Relaxed structures: BeZn4S5

Biaxial strain was applied to BeZn4S5 in the (001) plane. Positive strain is tensile. The atoms and the rest of the lattice relaxed, so that the only stress is the imposed one.

BeZn4S5 (I-4m2), relaxed in BEEF-vdW (VASP):
{"group": "I-4m2", "cell": {"a": 3.771, "c": 27.013}, "sites": [["Be", "2a", 0, 0, 0], ["S", "2c", 0, 0.5, 0.25], ["S", "4f", 0, 0.5, 0.0412], ["S", "4f", 0, 0.5, 0.6458], ["Zn", "4e", 0, 0, 0.1979], ["Zn", "4e", 0, 0, 0.4062]]}

BeZn4S5 (I-4m2), relaxed in AM05 (VASP):
{"group": "I-4m2", "cell": {"a": 3.716, "c": 26.525}, "sites": [["Be", "2a", 0, 0, 0], ["S", "2c", 0, 0.5, 0.25], ["S", "4f", 0, 0.5, 0.0419], ["S", "4f", 0, 0.5, 0.6461], ["Zn", "4e", 0, 0, 0.198], ["Zn", "4e", 0, 0, 0.4058]]}

BeZn4S5 (I-4m2), relaxed in HISS (our DFT code):
{"group": "I-4m2", "cell": {"a": 3.722, "c": 26.627}, "sites": [["Be", "2a", 0, 0, 0], ["S", "2c", 0, 0.5, 0.25], ["S", "4f", 0, 0.5, 0.0418], ["S", "4f", 0, 0.5, 0.646], ["Zn", "4e", 0, 0, 0.198], ["Zn", "4e", 0, 0, 0.4059]]}

BeZn4S5 (I-4m2), relaxed in HSE06 (our DFT code):
{"group": "I-4m2", "cell": {"a": 3.741, "c": 26.793}, "sites": [["Be", "2a", 0, 0, 0], ["S", "2c", 0, 0.5, 0.25], ["S", "4f", 0, 0.5, 0.0414], ["S", "4f", 0, 0.5, 0.6459], ["Zn", "4e", 0, 0, 0.1979], ["Zn", "4e", 0, 0, 0.4062]]}

BeZn4S5 (I-4m2), -1.2% biaxial strain in the (001) plane, relaxed in r2SCAN (our DFT code):
{"group": "I-4m2", "cell": {"a": 3.681, "c": 26.976}, "sites": [["Be", "2a", 0, 0, 0], ["S", "2c", 0, 0.5, 0.25], ["S", "4f", 0, 0.5, 0.042], ["S", "4f", 0, 0.5, 0.6462], ["Zn", "4e", 0, 0, 0.1981], ["Zn", "4e", 0, 0, 0.4057]]}

BeZn4S5 (I-4m2), -1.2% biaxial strain in the (001) plane, relaxed in PBEsol (our DFT code):
{"group": "I-4m2", "cell": {"a": 3.66, "c": 26.804}, "sites": [["Be", "2a", 0, 0, 0], ["S", "2c", 0, 0.5, 0.25], ["S", "4f", 0, 0.5, 0.0418], ["S", "4f", 0, 0.5, 0.6461], ["Zn", "4e", 0, 0, 0.198], ["Zn", "4e", 0, 0, 0.4059]]}

BeZn4S5 (I-4m2), -1.2% biaxial strain in the (001) plane, relaxed in HISS (our DFT code):
{"group": "I-4m2", "cell": {"a": 3.678, "c": 26.971}, "sites": [["Be", "2a", 0, 0, 0], ["S", "2c", 0, 0.5, 0.25], ["S", "4f", 0, 0.5, 0.0418], ["S", "4f", 0, 0.5, 0.646], ["Zn", "4e", 0, 0, 0.198], ["Zn", "4e", 0, 0, 0.4059]]}

BeZn4S5 (I-4m2), -1.2% biaxial strain in the (001) plane, relaxed in HSE06 (our DFT code):
{"group": "I-4m2", "cell": {"a": 3.696, "c": 27.138}, "sites": [["Be", "2a", 0, 0, 0], ["S", "2c", 0, 0.5, 0.25], ["S", "4f", 0, 0.5, 0.0414], ["S", "4f", 0, 0.5, 0.6459], ["Zn", "4e", 0, 0, 0.1979], ["Zn", "4e", 0, 0, 0.4062]]}

BeZn4S5 (I-4m2), +1.2% biaxial strain in the (001) plane, relaxed in r2SCAN (our DFT code):
{"group": "I-4m2", "cell": {"a": 3.771, "c": 26.272}, "sites": [["Be", "2a", 0, 0, 0], ["S", "2c", 0, 0.5, 0.25], ["S", "4f", 0, 0.5, 0.042], ["S", "4f", 0, 0.5, 0.6462], ["Zn", "4e", 0, 0, 0.1981], ["Zn", "4e", 0, 0, 0.4058]]}

BeZn4S5 (I-4m2), +1.2% biaxial strain in the (001) plane, relaxed in PBEsol (our DFT code):
{"group": "I-4m2", "cell": {"a": 3.749, "c": 26.087}, "sites": [["Be", "2a", 0, 0, 0], ["S", "2c", 0, 0.5, 0.25], ["S", "4f", 0, 0.5, 0.0418], ["S", "4f", 0, 0.5, 0.6461], ["Zn", "4e", 0, 0, 0.198], ["Zn", "4e", 0, 0, 0.4059]]}

BeZn4S5 (I-4m2), +1.2% biaxial strain in the (001) plane, relaxed in HISS (our DFT code):
{"group": "I-4m2", "cell": {"a": 3.767, "c": 26.278}, "sites": [["Be", "2a", 0, 0, 0], ["S", "2c", 0, 0.5, 0.25], ["S", "4f", 0, 0.5, 0.0418], ["S", "4f", 0, 0.5, 0.646], ["Zn", "4e", 0, 0, 0.198], ["Zn", "4e", 0, 0, 0.406]]}

BeZn4S5 (I-4m2), +1.2% biaxial strain in the (001) plane, relaxed in HSE06 (our DFT code):
{"group": "I-4m2", "cell": {"a": 3.786, "c": 26.441}, "sites": [["Be", "2a", 0, 0, 0], ["S", "2c", 0, 0.5, 0.25], ["S", "4f", 0, 0.5, 0.0414], ["S", "4f", 0, 0.5, 0.6458], ["Zn", "4e", 0, 0, 0.1979], ["Zn", "4e", 0, 0, 0.4062]]}

BeZn4S5 (I-4m2), +2.4% biaxial strain in the (001) plane, relaxed in r2SCAN (our DFT code):
{"group": "I-4m2", "cell": {"a": 3.816, "c": 25.909}, "sites": [["Be", "2a", 0, 0, 0], ["S", "2c", 0, 0.5, 0.25], ["S", "4f", 0, 0.5, 0.042], ["S", "4f", 0, 0.5, 0.6462], ["Zn", "4e", 0, 0, 0.1981], ["Zn", "4e", 0, 0, 0.4058]]}

BeZn4S5 (I-4m2), +2.4% biaxial strain in the (001) plane, relaxed in PBEsol (our DFT code):
{"group": "I-4m2", "cell": {"a": 3.793, "c": 25.718}, "sites": [["Be", "2a", 0, 0, 0], ["S", "2c", 0, 0.5, 0.25], ["S", "4f", 0, 0.5, 0.0417], ["S", "4f", 0, 0.5, 0.646], ["Zn", "4e", 0, 0, 0.198], ["Zn", "4e", 0, 0, 0.4059]]}

BeZn4S5 (I-4m2), +2.4% biaxial strain in the (001) plane, relaxed in BEEF-vdW (VASP):
{"group": "I-4m2", "cell": {"a": 3.862, "c": 26.293}, "sites": [["Be", "2a", 0, 0, 0], ["S", "2c", 0, 0.5, 0.25], ["S", "4f", 0, 0.5, 0.0411], ["S", "4f", 0, 0.5, 0.6457], ["Zn", "4e", 0, 0, 0.1978], ["Zn", "4e", 0, 0, 0.4064]]}

BeZn4S5 (I-4m2), +2.4% biaxial strain in the (001) plane, relaxed in AM05 (VASP):
{"group": "I-4m2", "cell": {"a": 3.805, "c": 25.817}, "sites": [["Be", "2a", 0, 0, 0], ["S", "2c", 0, 0.5, 0.25], ["S", "4f", 0, 0.5, 0.0418], ["S", "4f", 0, 0.5, 0.6461], ["Zn", "4e", 0, 0, 0.1981], ["Zn", "4e", 0, 0, 0.4059]]}

BeZn4S5 (I-4m2), +2.4% biaxial strain in the (001) plane, relaxed in HISS (our DFT code):
{"group": "I-4m2", "cell": {"a": 3.812, "c": 25.921}, "sites": [["Be", "2a", 0, 0, 0], ["S", "2c", 0, 0.5, 0.25], ["S", "4f", 0, 0.5, 0.0418], ["S", "4f", 0, 0.5, 0.646], ["Zn", "4e", 0, 0, 0.198], ["Zn", "4e", 0, 0, 0.406]]}

BeZn4S5 (I-4m2), +2.4% biaxial strain in the (001) plane, relaxed in HSE06 (our DFT code):
{"group": "I-4m2", "cell": {"a": 3.831, "c": 26.083}, "sites": [["Be", "2a", 0, 0, 0], ["S", "2c", 0, 0.5, 0.25], ["S", "4f", 0, 0.5, 0.0413], ["S", "4f", 0, 0.5, 0.6458], ["Zn", "4e", 0, 0, 0.1979], ["Zn", "4e", 0, 0, 0.4063]]}

BeZn4S5 (I-4m2), +2.4% biaxial strain in the (001) plane, other dimensions held, relaxed in r2SCAN (our DFT code):
{"group": "I-4m2", "cell": {"a": 3.816, "c": 26.628}, "sites": [["Be", "2a", 0, 0, 0], ["S", "2c", 0, 0.5, 0.25], ["S", "4f", 0, 0.5, 0.0422], ["S", "4f", 0, 0.5, 0.6463], ["Zn", "4e", 0, 0, 0.1981], ["Zn", "4e", 0, 0, 0.4056]]}

BeZn4S5 (I-4m2), +2.4% biaxial strain in the (001) plane, other dimensions held, relaxed in PBEsol (our DFT code):
{"group": "I-4m2", "cell": {"a": 3.793, "c": 26.449}, "sites": [["Be", "2a", 0, 0, 0], ["S", "2c", 0, 0.5, 0.25], ["S", "4f", 0, 0.5, 0.042], ["S", "4f", 0, 0.5, 0.6462], ["Zn", "4e", 0, 0, 0.1981], ["Zn", "4e", 0, 0, 0.4057]]}

BeZn4S5 (I-4m2), +2.4% biaxial strain in the (001) plane, other dimensions held, relaxed in HISS (our DFT code):
{"group": "I-4m2", "cell": {"a": 3.812, "c": 26.627}, "sites": [["Be", "2a", 0, 0, 0], ["S", "2c", 0, 0.5, 0.25], ["S", "4f", 0, 0.5, 0.042], ["S", "4f", 0, 0.5, 0.6461], ["Zn", "4e", 0, 0, 0.1981], ["Zn", "4e", 0, 0, 0.4058]]}

BeZn4S5 (I-4m2), +2.4% biaxial strain in the (001) plane, other dimensions held, relaxed in HSE06 (our DFT code):
{"group": "I-4m2", "cell": {"a": 3.831, "c": 26.793}, "sites": [["Be", "2a", 0, 0, 0], ["S", "2c", 0, 0.5, 0.25], ["S", "4f", 0, 0.5, 0.0416], ["S", "4f", 0, 0.5, 0.6459], ["Zn", "4e", 0, 0, 0.198], ["Zn", "4e", 0, 0, 0.4061]]}
